Relaxed surfaces of CoTe2O5 (Pbcn)

Miller indices refer to the conventional cell with roughly a = 7.3 Å, b = 10.7 Å, c = 6.0 Å. A slab's termination, or an adsorbate's site, needn't be the most stable one. Unless it was free, the lattice is the bulk crystal's, which may come from another functional.

A (001) slab with NH3 added as an adsorbate (Co8H3NO40Te16), relaxed in r2SCAN+U with the first 20 atoms held:
68
Lattice="7.3467 0 0 0 10.709 0 0 0 26.0928" pbc="T T F"
Te 2.486 1.487 5.999
Te 1.176 6.841 5.996
O 0.981 0.508 6.35
O 2.682 5.864 6.349
O 3.805 0.672 7.12
O 2.272 3.014 7.06
O 7.202 6.026 7.114
O 1.386 8.366 7.059
Co 3.73 4.669 7.556
Co 7.277 10.023 7.557
O 5.105 3.233 7.716
O 5.901 8.588 7.724
O 6.229 0.746 8.524
O 4.783 6.097 8.526
Te 4.653 1.731 8.699
Te 6.36 7.082 8.697
Te 0.923 3.711 8.855
Te 2.741 9.067 8.851
O 2.525 4.62 9.201
O 1.136 9.972 9.201
O 1.289 2.211 9.918
O 2.378 7.57 9.916
Co 7.29 0.667 10.331
O 7.307 4.699 10.329
Co 3.714 6.033 10.322
O 3.702 10.044 10.321
O 5.853 2.24 10.64
O 5.173 7.594 10.659
O 4.747 4.673 11.49
O 6.229 10.066 11.534
Te 6.32 3.708 11.721
Te 4.68 9.056 11.743
Te 2.656 1.618 11.859
Te 1.006 7.021 11.855
O 1.086 0.654 12.106
O 2.563 6.034 12.088
O 2.178 3.121 12.893
O 1.459 8.476 12.974
O 7.338 6.027 13.232
O 3.64 0.658 13.288
Co 3.621 4.67 13.254
Co 0.003 10.068 13.338
O 4.964 3.123 13.718
O 6.007 8.5 13.679
O 4.795 6.07 14.366
O 6.208 0.72 14.493
Te 6.387 6.988 14.723
Te 4.596 1.623 14.777
Te 0.945 3.627 14.772
Te 2.624 8.952 14.881
O 2.494 4.649 14.989
O 1.074 9.959 15.11
O 1.435 2.157 15.748
O 2.166 7.433 15.832
Co 3.557 6.006 16.004
Co 0.053 0.695 16.245
O 0.024 4.69 16.352
O 4.984 7.574 16.543
O 3.451 9.936 16.561
O 5.922 2.287 16.653
O 4.555 4.76 17.216
O 6.233 10.05 17.312
H 2.136 0.123 17.592
Te 6.136 3.902 17.568
Te 4.749 9.057 17.654
N 1.307 0.591 17.958
H 1.599 1.499 18.299
H 0.908 0.043 18.709

A (001) slab with NH3 added as an adsorbate (Co8H3NO40Te16), relaxed in r2SCAN+U with the first 20 atoms held:
68
Lattice="7.3467 0 0 0 10.709 0 0 0 26.0928" pbc="T T F"
Te 2.486 1.487 5.999
Te 1.176 6.841 5.996
O 0.981 0.508 6.35
O 2.682 5.864 6.349
O 3.805 0.672 7.12
O 2.272 3.014 7.06
O 7.202 6.026 7.114
O 1.386 8.366 7.059
Co 3.73 4.669 7.556
Co 7.277 10.023 7.557
O 5.105 3.233 7.716
O 5.901 8.588 7.724
O 6.229 0.746 8.524
O 4.783 6.097 8.526
Te 4.653 1.731 8.699
Te 6.36 7.082 8.697
Te 0.923 3.711 8.855
Te 2.741 9.067 8.851
O 2.525 4.62 9.201
O 1.136 9.972 9.201
O 1.313 2.223 9.938
O 2.372 7.559 9.895
Co 7.303 0.687 10.315
O 7.302 4.685 10.322
Co 3.717 6.032 10.316
O 3.678 10.058 10.329
O 5.857 2.244 10.637
O 5.148 7.607 10.647
O 4.756 4.689 11.487
O 6.228 10.073 11.493
Te 6.318 3.707 11.729
Te 4.673 9.073 11.728
Te 1.007 7.021 11.801
Te 2.628 1.667 11.963
O 1.061 0.69 12.12
O 2.571 6.03 12.072
O 1.476 8.48 12.852
O 2.091 3.153 13.009
Co 3.594 4.691 13.23
O 0.016 6.012 13.217
Co 0.083 9.987 13.226
O 3.506 0.64 13.437
O 4.869 3.074 13.588
O 6.058 8.474 13.583
O 6.188 0.734 14.387
O 4.814 6.036 14.376
Te 6.401 7 14.671
Te 4.605 1.66 14.792
Te 1.019 3.703 14.972
O 2.626 4.655 15.111
Te 2.809 9.151 15.132
O 1.104 9.921 15.125
O 1.501 2.144 15.84
Co 0.111 0.736 15.961
Co 3.698 6.028 16.054
O 4.973 7.925 16.148
O 2.26 7.537 16.208
O 6.027 2.639 16.336
O 3.527 10.109 16.573
O 0.392 4.721 16.734
H 1.392 7.643 16.676
O 6.284 10.595 17.293
O 4.939 5.198 17.377
Te 6.262 3.939 17.646
Te 5.299 9.084 17.638
N 7.102 7.998 17.846
H 6.862 7.033 18.07
H 0.248 8.373 18.655

A (001) slab with NH3 added as an adsorbate (Co8H3NO40Te16, net moment 2 μB), relaxed in r2SCAN+U with the first 20 atoms held:
68
Lattice="7.3467 0 0 0 10.709 0 0 0 26.0928" pbc="T T F"
Te 2.486 1.487 5.999
Te 1.176 6.841 5.996
O 0.981 0.508 6.35
O 2.682 5.864 6.349
O 3.805 0.672 7.12
O 2.272 3.014 7.06
O 7.202 6.026 7.114
O 1.386 8.366 7.059
Co 3.73 4.669 7.556
Co 7.277 10.023 7.557
O 5.105 3.233 7.716
O 5.901 8.588 7.724
O 6.229 0.746 8.524
O 4.783 6.097 8.526
Te 4.653 1.731 8.699
Te 6.36 7.082 8.697
Te 0.923 3.711 8.855
Te 2.741 9.067 8.851
O 2.525 4.62 9.201
O 1.136 9.972 9.201
O 1.288 2.21 9.91
O 2.378 7.571 9.916
Co 7.295 0.667 10.33
O 7.313 4.701 10.341
Co 3.711 6.036 10.325
O 3.701 10.047 10.317
O 5.855 2.246 10.636
O 5.176 7.602 10.662
O 4.737 4.669 11.488
O 6.223 10.086 11.54
Te 6.314 3.714 11.719
Te 4.681 9.064 11.749
Te 2.668 1.617 11.867
Te 1.001 7.026 11.864
O 1.099 0.649 12.104
O 2.552 6.022 12.086
O 2.166 3.117 12.898
O 1.478 8.486 12.965
O 3.686 0.678 13.278
Co 3.603 4.664 13.262
O 7.343 6.039 13.252
Co 7.345 10.095 13.356
O 6.006 8.515 13.659
O 4.949 3.156 13.773
O 4.765 6.086 14.343
O 6.252 0.808 14.551
Te 6.355 7.007 14.724
Te 4.588 1.649 14.817
Te 0.898 3.627 14.755
Te 2.583 8.957 14.883
O 2.486 4.573 15.025
O 1.03 9.939 15.101
O 1.318 2.104 15.694
O 2.108 7.411 15.785
Co 3.51 6.021 15.968
Co 7.334 0.759 16.229
O 7.323 4.691 16.344
O 4.936 7.657 16.46
O 3.327 9.934 16.636
O 5.754 2.374 16.698
O 6.189 10.155 17.167
O 4.52 4.919 17.277
H 1.932 0.125 17.558
Te 6.063 3.98 17.585
Te 4.757 9.126 17.6
N 1.103 0.657 17.838
H 1.419 1.565 18.158
H 0.61 0.166 18.573

A (001) slab with NH3 added as an adsorbate (Co8H3NO40Te16), relaxed in r2SCAN+U with the first 20 atoms held:
68
Lattice="7.3467 0 0 0 10.709 0 0 0 26.0928" pbc="T T F"
Te 2.486 1.487 5.999
Te 1.176 6.841 5.996
O 0.981 0.508 6.35
O 2.682 5.864 6.349
O 3.805 0.672 7.12
O 2.272 3.014 7.06
O 7.202 6.026 7.114
O 1.386 8.366 7.059
Co 3.73 4.669 7.556
Co 7.277 10.023 7.557
O 5.105 3.233 7.716
O 5.901 8.588 7.724
O 6.229 0.746 8.524
O 4.783 6.097 8.526
Te 4.653 1.731 8.699
Te 6.36 7.082 8.697
Te 0.923 3.711 8.855
Te 2.741 9.067 8.851
O 2.525 4.62 9.201
O 1.136 9.972 9.201
O 1.288 2.209 9.915
O 2.374 7.57 9.911
Co 7.288 0.664 10.333
O 7.311 4.699 10.332
Co 3.71 6.038 10.322
O 3.701 10.042 10.322
O 5.853 2.241 10.64
O 5.169 7.594 10.664
O 4.747 4.675 11.484
O 6.226 10.064 11.537
Te 6.319 3.711 11.72
Te 4.676 9.055 11.749
Te 2.656 1.619 11.844
Te 1.006 7.037 11.873
O 1.086 0.657 12.108
O 2.565 6.05 12.093
O 2.184 3.137 12.856
O 1.454 8.488 12.999
Co 3.624 4.679 13.248
O 7.338 6.034 13.241
O 3.645 0.668 13.282
Co 7.344 10.072 13.341
O 4.958 3.13 13.733
O 5.998 8.505 13.682
O 4.785 6.076 14.356
O 6.225 0.746 14.483
Te 0.965 3.608 14.748
Te 6.373 6.991 14.729
Te 4.593 1.616 14.769
Te 2.593 8.964 14.939
O 2.491 4.663 14.964
O 1.025 9.946 15.153
O 1.501 2.148 15.702
O 2.14 7.421 15.848
Co 3.547 5.995 16.001
Co 0.049 0.701 16.251
O 0.022 4.668 16.33
O 4.944 7.551 16.548
O 3.381 9.908 16.645
O 5.957 2.246 16.701
O 4.548 4.708 17.178
O 6.19 10.013 17.348
Te 6.145 3.894 17.563
H 2.029 0.096 17.665
Te 4.72 9.014 17.693
N 1.223 0.644 17.984
H 1.571 1.552 18.268
H 0.772 0.173 18.76
